Relaxed crystal structures

Ti9Ni2Ru18B8 (P4/mbm), relaxed in r2SCAN:
{"group": "P4/mbm", "cell": {"a": 17.468, "c": 2.98}, "sites": [["Ti", "2a", 0, 0, 0], ["Ti", "4g", 0.1714, 0.6714, 0], ["Ti", "4g", 0.3023, 0.8023, 0], ["Ti", "8i", 0.0354, 0.8121, 0], ["Ni", "4g", 0.0487, 0.5487, 0], ["Ru", "4h", 0.4198, 0.9198, 0.5], ["Ru", "8j", 0.0518, 0.6691, 0.5], ["Ru", "8j", 0.0688, 0.0988, 0.5], ["Ru", "8j", 0.0812, 0.2557, 0.5], ["Ru", "8j", 0.168, 0.7893, 0.5], ["B", "8i", 0.0369, 0.337, 0], ["B", "8i", 0.1207, 0.1704, 0]]}

Ti2Ru4AlSi (P4/mmm), relaxed in r2SCAN:
{"group": "P4/mmm", "cell": {"a": 4.247, "c": 6.009}, "sites": [["Si", "1a", 0, 0, 0], ["Al", "1d", 0.5, 0.5, 0.5], ["Ti", "1c", 0.5, 0.5, 0], ["Ti", "1b", 0, 0, 0.5], ["Ru", "4i", 0, 0.5, 0.2456]]}

Ti3Ru6AlSi2 (Immm), relaxed in r2SCAN:
{"group": "Immm", "cell": {"a": 4.238, "b": 12.707, "c": 5.992}, "sites": [["Al", "2a", 0, 0, 0], ["Si", "4g", 0, 0.3334, 0], ["Ti", "2c", 0.5, 0.5, 0], ["Ti", "4h", 0, 0.3339, 0.5], ["Ru", "4j", 0.5, 0, 0.2542], ["Ru", "8l", 0, 0.1684, 0.252]]}

Ti3Ru6AlGe2 (Immm), relaxed in r2SCAN:
{"group": "Immm", "cell": {"a": 4.275, "b": 12.821, "c": 6.044}, "sites": [["Al", "2a", 0, 0, 0], ["Ge", "4g", 0, 0.3336, 0], ["Ti", "2c", 0.5, 0.5, 0], ["Ti", "4h", 0, 0.334, 0.5], ["Ru", "4j", 0.5, 0, 0.25], ["Ru", "8l", 0, 0.1668, 0.2499]]}

ScTi3Ru6Si2 (Immm), relaxed in r2SCAN:
{"group": "Immm", "cell": {"a": 4.291, "b": 12.824, "c": 6.071}, "sites": [["Sc", "2a", 0, 0, 0], ["Si", "4g", 0, 0.3351, 0], ["Ti", "2c", 0.5, 0.5, 0], ["Ti", "4h", 0, 0.3285, 0.5], ["Ru", "4j", 0.5, 0, 0.2587], ["Ru", "8l", 0, 0.1695, 0.2526]]}

TiCoRu2B (P4/mbm), relaxed in r2SCAN:
{"group": "P4/mbm", "cell": {"a": 8.935, "c": 2.974}, "sites": [["Co", "2a", 0, 0, 0], ["Ti", "4g", 0.3241, 0.8241, 0], ["Co", "2c", 0, 0.5, 0.5], ["Ru", "8j", 0.219, 0.0644, 0.5], ["B", "4g", 0.1166, 0.6166, 0]]}

Ti3Ru6AlSi2 (C2/m), relaxed in r2SCAN:
{"group": "C2/m", "cell": {"a": 7.339, "b": 12.71, "c": 7.339, "beta": 109.47}, "sites": [["Al", "4g", 0, 0.1666, 0], ["Si", "2b", 0, 0.5, 0], ["Si", "2c", 0, 0, 0.5], ["Si", "4h", 0, 0.3332, 0.5], ["Ti", "4i", 0.2495, 0, 0.2499], ["Ti", "8j", 0.2501, 0.3331, 0.2496], ["Ru", "8j", 0.1266, 0.1664, 0.3793], ["Ru", "4i", 0.6249, 0, 0.3763], ["Ru", "4i", 0.1273, 0, 0.872], ["Ru", "8j", 0.1222, 0.3349, 0.8717]]}

Ti3Ru6AlSi2 (Fddd), relaxed in r2SCAN:
{"group": "Fddd", "origin": 1, "cell": {"a": 11.986, "b": 8.473, "c": 25.419}, "sites": [["Al", "16g", 0, 0, 0.0833], ["Si", "16g", 0, 0, 0.2499], ["Si", "16g", 0, 0, 0.4166], ["Ti", "16f", 0, 0.2497, 0], ["Ti", "32h", 0.0002, 0.2498, 0.1665], ["Ru", "16e", 0.1277, 0, 0], ["Ru", "16e", 0.6243, 0, 0], ["Ru", "32h", 0.1252, -0.0031, 0.1673], ["Ru", "32h", 0.1237, -0.003, 0.3331]]}
